Relaxed structures from a DFT study of interstitial O near the interface of Al2O3 on GaN(0001)

They can include metastable forms and reference structures, such as a clean host or a free molecule. Learned potentials proposed many of the starting structures, and made any amorphous part.

A periodic cell (Al52Ga75H4N75O80, charge -1, net moment 1 μB), relaxed in r2SCAN:
286
Lattice="11.4785 0 0 -0.4415 11.47 0 -0.3313 -0.3754 23.6772" pbc="T T T"
N 7.868 5.496 0.032
N 0.798 10.089 0.025
N 8.744 2.454 0.1
N 2.53 3.997 0.087
N 10.959 4.785 0.101
N 4.758 6.261 0.145
N 6.973 8.554 0.14
N 6.544 0.174 0.221
N 0.341 1.686 0.179
N 1.692 7.061 0.234
N 3.913 9.368 0.166
N 10.054 7.831 0.273
N 9.157 10.886 0.273
Ga 5.162 1.483 0.664
Ga 2.163 2.187 0.699
Ga 10.48 3.011 0.747
Ga 7.36 3.736 0.661
Ga 4.319 4.471 0.738
Ga 2.551 10.623 0.727
Ga 8.305 0.731 0.838
Ga 1.226 5.242 0.782
Ga 9.587 6.003 0.782
Ga 6.561 6.75 0.753
Ga 3.493 7.574 0.789
Ga 0.35 8.358 0.813
Ga 5.675 9.828 0.806
Ga 10.97 11.336 0.78
Ga 8.694 9.079 0.869
N 5.192 1.445 2.658
N 2.119 2.203 2.668
N 10.51 2.975 2.704
N 7.404 3.73 2.665
N 4.315 4.493 2.702
N 1.235 5.267 2.727
N 9.622 6.018 2.736
N 6.538 6.791 2.715
N 3.446 7.567 2.732
N 5.657 9.861 2.746
N 2.548 10.627 2.696
N 10.961 11.38 2.726
N 8.295 0.696 2.767
N 0.363 8.336 2.752
N 8.732 9.094 2.794
Ga 3.439 0.94 3.335
Ga 0.36 1.703 3.349
Ga 5.648 3.219 3.322
Ga 2.556 3.98 3.346
Ga 7.849 5.502 3.341
Ga 4.77 6.277 3.34
Ga 6.515 0.19 3.357
Ga 8.737 2.488 3.359
Ga 10.95 4.751 3.369
Ga 1.682 7.049 3.373
Ga 10.068 7.806 3.372
Ga 6.963 8.573 3.386
Ga 3.877 9.362 3.352
Ga 0.804 10.118 3.387
Ga 9.188 10.889 3.383
N 6.528 0.189 5.309
N 3.432 0.946 5.297
N 0.358 1.702 5.309
N 8.754 2.474 5.318
N 5.652 3.23 5.285
N 2.549 3.987 5.304
N 10.953 4.75 5.321
N 7.858 5.52 5.292
N 4.768 6.294 5.293
N 1.673 7.049 5.321
N 10.071 7.813 5.323
N 6.972 8.594 5.329
N 3.875 9.367 5.304
N 0.794 10.117 5.332
N 9.195 10.891 5.33
Ga 5.196 1.454 5.944
Ga 7.418 3.742 5.938
Ga 4.321 4.505 5.917
Ga 9.622 6.023 5.943
Ga 6.54 6.799 5.931
Ga 3.444 7.576 5.929
Ga 5.64 9.876 5.948
Ga -0.079 -0.073 5.983
Ga 8.299 0.687 5.957
Ga 2.113 2.211 5.974
Ga 10.522 2.969 5.98
Ga 1.234 5.265 5.969
Ga 0.355 8.33 5.968
Ga 8.752 9.101 5.951
Ga 2.556 10.639 5.966
N -0.065 -0.076 7.939
N 8.305 0.677 7.912
N 5.187 1.46 7.89
N 2.105 2.217 7.938
N 10.537 2.962 7.945
N 7.43 3.744 7.884
N 4.318 4.52 7.859
N 1.227 5.269 7.931
N 9.621 6.018 7.887
N 6.553 6.818 7.872
N 3.442 7.588 7.87
N 0.356 8.33 7.917
N 8.767 9.109 7.895
N 5.636 9.89 7.895
N 2.549 10.647 7.916
Ga 8.753 2.462 8.539
Ga 5.649 3.248 8.492
Ga 7.858 5.534 8.539
Ga 4.776 6.312 8.472
Ga 1.694 7.062 8.538
Ga 10.061 7.794 8.535
Ga 6.984 8.622 8.492
Ga 3.868 9.369 8.538
Ga 6.521 0.209 8.553
Ga 3.433 0.954 8.59
Ga 0.365 1.678 8.65
Ga 2.574 4 8.554
Ga 10.927 4.765 8.583
Ga 0.802 10.105 8.593
Ga 9.211 10.888 8.576
N 5.655 3.275 10.409
N 4.786 6.338 10.387
N 6.992 8.665 10.419
N 6.5 0.249 10.503
N 3.409 0.967 10.546
N 8.763 2.463 10.476
N 2.599 4.019 10.516
N 7.834 5.543 10.492
N 1.718 7.053 10.49
N 10.048 7.762 10.463
N 3.855 9.38 10.481
N 9.243 10.892 10.53
N 10.905 4.769 10.557
N 0.82 10.054 10.551
N 0.367 1.643 10.663
Ga 7.415 3.738 11.04
Ga 6.518 6.864 11.041
Ga 5.644 9.912 11.047
Ga 10.499 2.956 11.146
Ga 4.392 4.575 11.057
Ga 1.24 5.284 11.068
Ga 3.487 7.582 11.102
Ga 0.335 8.25 11.12
Ga 8.773 9.104 11.058
Ga 8.299 0.676 11.167
Ga 5.171 1.546 11.167
Ga 2.138 2.268 11.245
Ga 2.556 10.644 11.199
Ga 9.552 6.041 11.272
Ga -0.484 11.26 11.34
H 8.334 0.626 12.7
O 6.555 7.347 12.806
O 4.868 2.004 12.918
O 7.363 3.411 12.872
O 4.798 4.795 12.88
O 1.122 5.261 12.9
O 3.813 7.417 12.912
O 0.103 7.858 12.909
O 9.019 8.953 12.887
O 5.346 9.901 12.861
O 1.836 2.656 13.073
O 10.412 3.107 13.069
O 8.993 6.104 13.104
O 2.616 10.931 13.081
O -0.156 10.65 13.16
Al 8.098 7.65 13.645
Al 5.653 3.368 13.702
Al 0.474 3.829 13.804
Al 5.259 8.273 13.805
Al 8.769 2.919 13.867
Al 4.21 10.783 13.913
Al 3.957 5.958 13.996
Al 10.543 9.066 13.995
Al 0.816 6.694 14.083
Al 1.658 -0.121 14.295
Al 2.771 2.644 14.598
O 8.649 1.338 14.722
O -0.329 5.348 14.829
O 6.931 8.59 14.842
Al 9.286 5.734 14.913
O 2.394 6.205 14.879
O 5.497 0.421 14.973
O 4.072 3.838 15
O 5.085 6.801 15.043
O 4.224 9.335 14.956
O 0.364 0.915 15.065
O 9.452 7.591 15.066
O 3.006 1.01 15.21
O 6.597 2.98 15.226
O 8.986 3.994 15.202
O 0.397 8.235 15.224
O 9.498 10.196 15.186
Al 10.132 0.469 15.336
O 1.254 3.311 15.419
Al 6.996 1.149 15.538
O 1.431 10.183 15.604
O 7.486 5.892 15.665
Al 7.982 9.592 15.9
Al 6.473 7.295 16.125
Al 7.459 4.191 16.315
Al 4.459 0.851 16.452
O 7.279 11.072 16.49
Al 0.58 1.95 16.613
Al -0.202 4.954 16.599
Al 2.359 6.399 16.63
Al 3.971 9.119 16.649
Al 4.393 4.006 16.753
Al 0.959 9.036 16.827
O 10.318 1.301 16.868
O 9.708 5.804 16.947
Al 9.588 7.587 17.044
O 2.559 8.103 16.995
O 7.94 8.263 17.094
O 6.14 1.398 17.156
O 0.765 6.197 17.217
O 3.847 2.406 17.257
O 5.287 8.039 17.336
O 5.956 4.523 17.418
O 10.739 8.895 17.441
O 3.942 10.747 17.418
O -0.17 3.448 17.525
O 3.297 5.198 17.506
O 8.504 3.777 17.783
Al 7.16 0.336 18.02
Al 9.598 2.428 18.009
O 1.516 1.385 18.074
O 1.547 9.829 18.503
O 8.483 1.165 18.741
Al 9.065 5.327 18.696
Al 3.278 2.319 18.925
O 9.693 7.169 18.995
Al 5.064 7.675 19.053
Al 10.289 9.311 19.115
Al 1.535 -0.038 19.174
Al 5.895 4.638 19.241
O 5.904 10.777 19.201
O 2.103 3.655 19.338
Al 4.08 10.655 19.316
O -0.629 11.019 19.32
Al 0.287 3.428 19.405
Al 2.935 5.294 19.404
O 8.685 10.105 19.361
O 10.55 2.154 19.535
O 10.688 4.907 19.504
O 4.66 6.018 19.495
O 3.762 8.821 19.457
O 3.39 0.612 19.574
O 1.714 6.629 19.566
Al 1.947 8.438 19.639
Al 9.843 0.477 19.672
O 4.783 3.275 19.675
O 7.548 5.19 19.719
Al -0.17 6.632 19.777
Al 7.105 9.679 19.844
O 6.499 8.083 19.926
O 0.101 8.475 20.077
O 1.578 -0.268 21.136
O 6.72 2.07 21.343
O 0.539 3.582 21.329
O 3.059 5.086 21.319
O 3.988 10.643 21.315
O 9.302 0.615 21.409
Al 5.228 2.926 21.547
O 5.82 4.753 21.526
O 10.798 6.311 21.547
O 2.038 8.672 21.468
O 3.408 2.269 21.568
O 8.958 3.841 21.586
Al 7.614 5.124 21.644
O 7.228 9.756 21.62
Al 3.164 0.452 21.665
O 8.028 6.917 21.722
O 10.026 9.264 21.737
Al 0.477 9.596 21.745
O 4.838 7.645 21.752
Al 8.341 2.121 21.884
Al 2.234 3.613 21.88
Al 10.61 4.514 21.877
Al 4.489 5.892 21.947
Al 6.635 8.064 21.872
Al 3.672 9.015 21.976
Al 9.645 7.519 22.116
Al 8.754 10.467 22.13
H -0.002 1.292 22.834
H 6.245 -0.225 22.876
H 1.35 6.712 22.89
N 5.265 2.863 23.647
N 3.096 0.508 23.65

A periodic cell (Al52Ga75H4N75O80, charge -2), relaxed in r2SCAN:
286
Lattice="11.4785 0 0 -0.4415 11.47 0 -0.3313 -0.3754 23.6772" pbc="T T T"
N 7.852 5.495 0.036
N 0.79 10.088 0.035
N 8.733 2.455 0.111
N 2.526 4.007 0.054
N 10.944 4.787 0.096
N 6.956 8.555 0.148
N 6.531 0.172 0.226
N 0.329 1.689 0.176
N 4.745 6.263 0.17
N 1.677 7.063 0.244
N 3.899 9.362 0.174
N 10.03 7.837 0.303
N 9.142 10.895 0.278
Ga 5.148 1.482 0.665
Ga 2.153 2.199 0.681
Ga 7.347 3.738 0.673
Ga 4.304 4.465 0.74
Ga 2.54 10.625 0.733
Ga 8.29 0.733 0.85
Ga 10.47 3.015 0.754
Ga 1.216 5.238 0.775
Ga 9.57 6 0.791
Ga 6.551 6.75 0.77
Ga 3.474 7.573 0.808
Ga 0.334 8.357 0.828
Ga 5.658 9.827 0.818
Ga 10.958 11.338 0.786
Ga 8.672 9.09 0.885
N 5.176 1.443 2.657
N 2.102 2.201 2.653
N 10.492 2.972 2.705
N 7.386 3.731 2.671
N 4.3 4.488 2.7
N 1.217 5.26 2.722
N 9.598 6.014 2.74
N 6.523 6.789 2.727
N 3.429 7.563 2.743
N 2.532 10.623 2.695
N 10.943 11.377 2.727
N 8.276 0.694 2.775
N 0.343 8.332 2.759
N 8.708 9.095 2.804
N 5.64 9.856 2.754
Ga 3.421 0.937 3.335
Ga 0.344 1.7 3.349
Ga 5.63 3.217 3.334
Ga 2.542 3.974 3.345
Ga 6.496 0.185 3.368
Ga 8.717 2.488 3.368
Ga 10.928 4.75 3.373
Ga 7.83 5.5 3.366
Ga 4.755 6.271 3.35
Ga 1.663 7.042 3.38
Ga 10.044 7.802 3.38
Ga 6.944 8.568 3.41
Ga 3.859 9.358 3.363
Ga 0.787 10.116 3.392
Ga 9.17 10.886 3.397
N 6.505 0.181 5.314
N 3.412 0.934 5.29
N 0.335 1.694 5.303
N 8.726 2.472 5.319
N 5.633 3.227 5.291
N 2.538 3.974 5.296
N 10.917 4.746 5.317
N 7.832 5.517 5.315
N 4.751 6.285 5.295
N 1.65 7.039 5.319
N 10.041 7.805 5.321
N 6.951 8.582 5.348
N 3.854 9.358 5.304
N 0.772 10.112 5.327
N 9.174 10.878 5.337
Ga 5.17 1.451 5.948
Ga 4.304 4.504 5.937
Ga 3.426 7.565 5.935
Ga 11.379 -0.083 5.994
Ga 8.281 0.682 5.96
Ga 2.092 2.198 5.973
Ga 10.496 2.962 5.978
Ga 7.395 3.739 5.967
Ga 1.208 5.243 5.952
Ga 9.596 6.026 5.974
Ga 6.51 6.79 5.973
Ga 0.323 8.324 5.966
Ga 8.733 9.088 5.983
Ga 5.617 9.865 5.964
Ga 2.534 10.625 5.975
N -0.091 -0.092 7.939
N 8.29 0.672 7.901
N 5.156 1.459 7.887
N 2.083 2.192 7.925
N 10.502 2.945 7.929
N 7.401 3.742 7.913
N 4.303 4.522 7.877
N 1.191 5.219 7.885
N 9.588 6.027 7.917
N 6.512 6.808 7.914
N 3.42 7.574 7.859
N 0.317 8.323 7.893
N 8.749 9.088 7.923
N 5.612 9.877 7.901
N 2.522 10.623 7.913
Ga 6.504 0.207 8.523
Ga 5.618 3.24 8.523
Ga 2.554 3.978 8.536
Ga 1.65 7.033 8.483
Ga 6.964 8.613 8.529
Ga 3.405 0.923 8.593
Ga 0.335 1.668 8.639
Ga 8.728 2.452 8.556
Ga 10.888 4.746 8.57
Ga 7.827 5.537 8.594
Ga 4.728 6.32 8.551
Ga 10.063 7.794 8.621
Ga 3.836 9.343 8.561
Ga 0.774 10.077 8.611
Ga 9.182 10.873 8.589
N 1.647 6.965 10.345
N 6.5 0.27 10.445
N 3.388 0.927 10.54
N 8.737 2.457 10.487
N 5.62 3.256 10.452
N 2.594 3.969 10.487
N 10.847 4.733 10.528
N 4.726 6.357 10.477
N 6.968 8.676 10.452
N 3.839 9.374 10.489
N 0.781 10.048 10.549
N 9.202 10.885 10.53
N 0.336 1.642 10.633
N 7.798 5.548 10.552
N 10.07 7.78 10.561
Ga 1.203 5.233 10.94
Ga 5.611 9.956 10.998
Ga 5.15 1.496 11.132
Ga 7.39 3.727 11.076
Ga 4.361 4.575 11.084
Ga 6.475 6.891 11.126
Ga 8.758 9.104 11.135
Ga 8.273 0.672 11.179
Ga 2.113 2.227 11.214
Ga 10.476 2.943 11.167
Ga 2.51 10.588 11.233
Ga 9.554 6.046 11.302
Ga 3.356 7.634 11.27
Ga 0.446 8.242 11.313
Ga -0.519 11.268 11.296
O 2.013 8.113 12.516
H 8.294 0.609 12.712
O 1.073 5.236 12.776
O 5.384 10.216 12.815
O 7.335 3.297 12.886
O 4.853 4.694 12.935
O 6.717 7.458 12.865
O 4.906 1.714 12.974
O 1.879 2.613 13.032
O 4.332 7.466 12.979
O 8.954 9.06 12.986
O 10.434 3.08 13.092
O -0.276 10.741 13.117
O 2.538 10.949 13.083
O 9.031 6.072 13.156
O -0.24 7.79 13.204
Al 1.243 6.874 13.54
Al 8.228 7.635 13.725
Al 5.441 8.659 13.703
Al 5.632 3.196 13.76
Al 0.536 3.842 13.829
Al 8.78 2.926 13.895
Al 4.179 11.187 13.883
Al 4.223 6.042 13.963
Al 10.514 9.226 14.05
Al 1.142 11.05 14.324
Al 2.801 2.398 14.541
O 2.535 6.213 14.608
O 8.721 1.352 14.775
O -0.24 5.154 14.89
Al 9.496 5.705 14.895
O 6.869 8.589 14.949
O 4.336 9.55 14.899
O 4.151 3.498 14.986
O 5.634 0.509 15.094
O 9.506 7.6 15.148
O 3.16 0.751 15.196
O 8.935 4.056 15.189
O 0.711 9.502 15.195
O 0.511 0.723 15.271
O 6.672 2.984 15.261
O 9.439 10.258 15.273
Al 10.217 0.516 15.398
O 1.388 3.152 15.365
O 4.88 6.465 15.544
Al 7.107 1.217 15.648
O 7.535 5.975 15.816
Al 7.938 9.638 15.977
Al 6.415 7.273 16.208
Al 7.467 4.25 16.311
Al 2.762 6.561 16.323
Al 4.569 0.912 16.522
Al 0.059 5.226 16.625
Al 4.157 9.296 16.591
O 7.289 11.118 16.603
Al 0.68 2.058 16.658
Al 4.364 4.003 16.691
O 0.961 6.744 16.729
O 10.378 1.586 16.811
O 2.772 8.27 16.769
Al 0.99 8.734 16.794
O 9.897 5.855 17.031
Al 9.537 7.596 17.021
O 7.953 8.341 17.182
O 6.213 1.498 17.274
O 3.848 2.405 17.301
O 5.931 4.478 17.416
O 3.174 5.187 17.407
O 5.363 8.193 17.392
O 10.761 8.809 17.422
O 4.03 10.825 17.491
O 0.19 3.714 17.556
O 8.541 3.855 17.789
Al 9.538 2.468 18.046
Al 7.159 0.37 18.117
O 1.561 1.421 18.133
O 1.544 9.759 18.427
Al 9.091 5.37 18.721
O 8.53 1.176 18.774
Al 3.298 2.313 18.969
Al 1.574 -0.075 19.12
O 9.657 7.197 19.086
Al 5.055 7.704 19.061
Al 10.308 9.321 19.06
Al 5.886 4.628 19.211
O -0.603 11.04 19.222
Al 2.908 5.34 19.325
O 5.941 10.779 19.285
Al 0.338 3.495 19.39
O 2.17 3.673 19.435
O 4.633 6.024 19.388
O 1.62 6.64 19.445
O 8.73 10.125 19.406
Al 4.121 10.655 19.376
O 10.594 2.214 19.474
O 3.743 8.824 19.491
O 3.403 0.584 19.606
O 10.682 4.943 19.584
Al 1.925 8.447 19.647
Al 9.909 0.508 19.685
O 4.82 3.253 19.704
O 7.534 5.197 19.722
Al 7.152 9.642 19.843
Al -0.23 6.684 19.873
O 6.493 8.07 19.95
O 0.089 8.521 20.101
O 1.575 -0.308 21.11
O 0.534 3.595 21.329
O 3.033 5.17 21.301
O 3.985 10.629 21.346
O 9.353 0.641 21.416
O 6.731 2.061 21.355
Al 5.237 2.925 21.549
O 5.796 4.773 21.535
O 2.025 8.627 21.478
O 3.407 2.271 21.562
O 8.947 3.847 21.587
Al 7.594 5.13 21.643
O 10.802 6.347 21.615
O 7.249 9.746 21.625
Al 3.15 0.448 21.66
O 8.018 6.917 21.741
Al 2.244 3.647 21.822
O 4.829 7.636 21.754
O 10.027 9.27 21.782
Al 0.466 9.582 21.761
Al 8.346 2.129 21.903
Al 10.602 4.524 21.865
Al 6.626 8.065 21.887
Al 4.47 5.896 21.987
Al 3.657 8.996 21.987
Al 8.761 10.481 22.133
Al 9.617 7.539 22.156
H -0.025 1.297 22.832
H 6.232 -0.231 22.882
H 1.341 6.721 22.902
N 3.081 0.507 23.643
N 5.257 2.862 23.646

A periodic cell (Al52Ga75H4N75O80), relaxed in r2SCAN:
286
Lattice="11.4785 0 0 -0.4415 11.47 0 -0.3313 -0.3754 23.6772" pbc="T T T"
N 7.867 5.5 0.042
N 0.796 10.093 0.032
N 8.745 2.461 0.108
N 2.526 4.008 0.084
N 10.958 4.79 0.137
N 6.967 8.556 0.149
N 6.542 0.177 0.229
N 0.339 1.692 0.19
N 4.753 6.268 0.162
N 1.688 7.065 0.248
N 3.909 9.369 0.194
N 10.051 7.834 0.28
N 9.158 10.892 0.279
Ga 5.162 1.487 0.675
Ga 2.162 2.196 0.703
Ga 7.359 3.74 0.677
Ga 2.546 10.63 0.744
Ga 8.304 0.736 0.846
Ga 10.477 3.011 0.774
Ga 4.316 4.473 0.75
Ga 1.23 5.248 0.807
Ga 9.578 6.012 0.807
Ga 6.557 6.753 0.771
Ga 3.486 7.575 0.816
Ga 0.345 8.362 0.827
Ga 5.675 9.832 0.826
Ga 10.969 11.341 0.794
Ga 8.69 9.085 0.879
N 5.187 1.449 2.663
N 2.113 2.208 2.672
N 10.501 2.979 2.723
N 7.397 3.735 2.676
N 4.308 4.496 2.712
N 1.229 5.269 2.746
N 6.531 6.792 2.731
N 2.541 10.628 2.708
N 10.954 11.381 2.738
N 8.288 0.699 2.773
N 9.613 6.022 2.755
N 3.438 7.566 2.753
N 0.355 8.335 2.763
N 8.725 9.095 2.803
N 5.652 9.861 2.76
Ga 3.433 0.943 3.34
Ga 5.64 3.223 3.334
Ga 6.508 0.191 3.365
Ga 0.354 1.705 3.358
Ga 8.725 2.491 3.373
Ga 2.551 3.982 3.362
Ga 10.942 4.756 3.387
Ga 7.84 5.505 3.363
Ga 4.764 6.277 3.361
Ga 1.674 7.05 3.394
Ga 10.061 7.809 3.391
Ga 6.957 8.573 3.404
Ga 3.872 9.361 3.367
Ga 0.796 10.116 3.398
Ga 9.177 10.89 3.391
N 6.514 0.187 5.313
N 3.423 0.945 5.298
N 0.344 1.705 5.315
N 8.734 2.478 5.329
N 5.64 3.233 5.296
N 2.539 3.99 5.32
N 10.941 4.756 5.338
N 7.847 5.523 5.314
N 4.758 6.292 5.314
N 1.663 7.044 5.341
N 10.062 7.812 5.341
N 6.962 8.593 5.346
N 3.868 9.357 5.316
N 0.781 10.109 5.343
N 9.176 10.889 5.337
Ga 5.187 1.455 5.946
Ga 4.31 4.504 5.937
Ga 11.383 -0.074 5.974
Ga 8.28 0.688 5.962
Ga 2.103 2.209 5.973
Ga 10.503 2.975 5.98
Ga 7.401 3.747 5.958
Ga 1.222 5.261 5.991
Ga 9.61 6.027 5.969
Ga 6.529 6.8 5.954
Ga 3.43 7.57 5.951
Ga 0.345 8.321 5.989
Ga 8.741 9.098 5.966
Ga 5.632 9.876 5.962
Ga 2.549 10.634 5.957
N -0.09 -0.079 7.923
N 8.275 0.678 7.915
N 5.176 1.461 7.891
N 2.095 2.207 7.936
N 10.505 2.972 7.941
N 7.402 3.752 7.909
N 4.303 4.516 7.884
N 9.606 6.024 7.918
N 6.539 6.82 7.898
N 3.422 7.573 7.897
N 0.35 8.312 7.946
N 8.755 9.1 7.912
N 5.625 9.892 7.911
N 2.544 10.635 7.9
N 1.21 5.254 7.961
Ga 8.724 2.461 8.538
Ga 5.625 3.239 8.514
Ga 4.766 6.309 8.494
Ga 6.971 8.625 8.516
Ga 3.858 9.359 8.54
Ga 6.497 0.213 8.573
Ga 3.428 0.934 8.564
Ga 0.336 1.687 8.603
Ga 2.56 3.986 8.568
Ga 10.904 4.763 8.606
Ga 7.843 5.539 8.57
Ga 1.682 7.035 8.585
Ga 10.051 7.796 8.569
Ga 0.793 10.111 8.555
Ga 9.181 10.89 8.562
N 5.618 3.257 10.447
N 4.778 6.331 10.414
N 6.981 8.677 10.446
N 6.455 0.266 10.536
N 3.411 0.921 10.514
N 8.715 2.46 10.473
N 2.587 3.97 10.541
N 7.825 5.55 10.532
N 10.054 7.778 10.519
N 3.846 9.361 10.481
N 0.81 10.085 10.499
N 9.196 10.904 10.505
N 0.324 1.667 10.589
N 10.862 4.758 10.591
N 1.695 6.994 10.571
Ga 7.384 3.739 11.043
Ga 10.444 2.942 11.136
Ga 4.369 4.573 11.069
Ga 1.186 5.18 11.148
Ga 6.511 6.875 11.077
Ga 3.475 7.578 11.117
Ga 0.351 8.302 11.081
Ga 8.762 9.128 11.085
Ga 5.62 9.921 11.071
Ga -0.084 -0.164 11.229
Ga 8.263 0.681 11.182
Ga 5.107 1.548 11.202
Ga 2.114 2.178 11.159
Ga 2.545 10.612 11.184
Ga 9.556 6.056 11.324
H 8.296 0.603 12.716
O 6.587 7.4 12.836
O 7.277 3.338 12.863
O 1.127 4.416 12.914
O 4.818 4.828 12.894
O 3.869 7.484 12.92
O 9.048 8.994 12.92
O 5.335 9.973 12.889
O 1.879 1.912 13.025
O 4.624 2.09 13.002
O 0.151 6.851 12.959
O 0.311 8.309 13.014
O -0.267 10.803 13.028
O 10.32 2.817 13.06
O 2.586 10.8 13.064
O 8.961 6.112 13.152
Al 8.147 7.681 13.679
Al 0.515 2.831 13.819
Al 5.625 3.394 13.762
Al 5.305 8.355 13.814
Al 8.679 2.883 13.882
Al 4.055 6.044 13.953
Al 10.519 9.369 14.036
Al 4.15 10.813 13.961
Al 0.93 5.714 14.05
Al 1.577 -0.137 14.165
Al 3.087 2.348 14.352
O 8.582 1.345 14.789
O 2.464 6.053 14.815
O 0.237 1.115 14.857
Al 9.343 5.727 14.914
O 6.965 8.623 14.862
O 5.481 0.486 14.978
O 4.173 3.685 14.987
O -0.377 5.132 15.006
O 4.271 9.384 14.998
O 5.098 6.856 15.075
O 9.636 7.649 15.091
O 3.019 0.734 15.216
O 6.622 2.981 15.243
O 8.913 4.012 15.162
O 9.413 10.312 15.203
O 1.558 3.076 15.306
O 0.655 9.922 15.252
Al 10.079 0.57 15.356
Al 6.961 1.18 15.6
O 7.518 5.947 15.681
Al 7.944 9.659 15.939
Al 6.503 7.326 16.143
Al 7.456 4.221 16.303
Al 4.452 0.831 16.505
Al 2.375 6.485 16.547
Al 0.708 2.028 16.608
O 7.213 11.096 16.552
Al 4.338 3.987 16.728
Al 4.043 9.136 16.68
Al -0.237 5.071 16.755
O 2.513 8.241 16.772
O 10.415 1.366 16.871
Al 0.97 9.25 16.852
O 9.664 5.861 17.012
O 0.739 6.43 17.039
Al 9.619 7.643 16.995
O 7.97 8.306 17.094
O 6.106 1.422 17.214
O 3.814 2.387 17.274
O 5.925 4.52 17.392
O 5.307 8.038 17.362
O 10.783 8.921 17.413
O 0.005 3.512 17.501
O 3.246 5.241 17.453
O 3.958 10.743 17.457
O 8.534 3.798 17.771
Al 9.606 2.436 18.006
Al 7.137 0.374 18.079
O 1.535 1.354 18.063
O 1.571 9.881 18.475
O 8.508 1.184 18.73
Al 9.043 5.369 18.707
Al 3.329 2.331 18.97
O 9.708 7.277 19.035
Al 5.07 7.673 19.081
Al 10.262 9.28 19.115
Al 1.527 -0.01 19.206
Al 5.893 4.638 19.212
O 5.901 10.8 19.253
O -0.628 11.008 19.317
Al 0.311 3.472 19.402
O 2.135 3.664 19.351
O 10.727 4.979 19.389
Al 2.931 5.321 19.385
O 3.743 8.815 19.406
O 8.679 10.129 19.354
Al 4.085 10.658 19.357
O 10.579 2.189 19.509
O 4.657 6.011 19.459
O 1.699 6.652 19.501
O 3.402 0.619 19.604
Al 1.944 8.459 19.65
Al 9.862 0.489 19.671
O 4.814 3.27 19.682
O 7.537 5.207 19.712
Al -0.176 6.679 19.8
O 6.503 8.097 19.938
Al 7.111 9.692 19.863
O 0.133 8.517 20.079
O 1.582 -0.263 21.138
O 6.738 2.091 21.344
O 0.533 3.64 21.313
O 3.049 5.126 21.31
O 3.98 10.625 21.322
O 9.321 0.63 21.406
O 5.813 4.77 21.539
O 10.783 6.309 21.541
O 2.046 8.669 21.474
O 3.408 2.29 21.564
Al 5.243 2.941 21.567
O 8.973 3.862 21.581
O 7.24 9.763 21.635
Al 3.169 0.463 21.677
Al 7.606 5.132 21.661
O 8.021 6.921 21.727
O 4.83 7.651 21.742
O 10.027 9.263 21.734
Al 0.478 9.602 21.757
Al 8.354 2.135 21.896
Al 2.236 3.642 21.875
Al 10.611 4.524 21.943
Al 6.634 8.073 21.889
Al 4.482 5.9 21.974
Al 3.667 9.012 22.019
Al 9.634 7.525 22.128
Al 8.766 10.479 22.137
H -0.014 1.296 22.846
H 6.246 -0.228 22.885
H 1.355 6.713 22.905
N 3.096 0.513 23.653
N 5.265 2.868 23.652
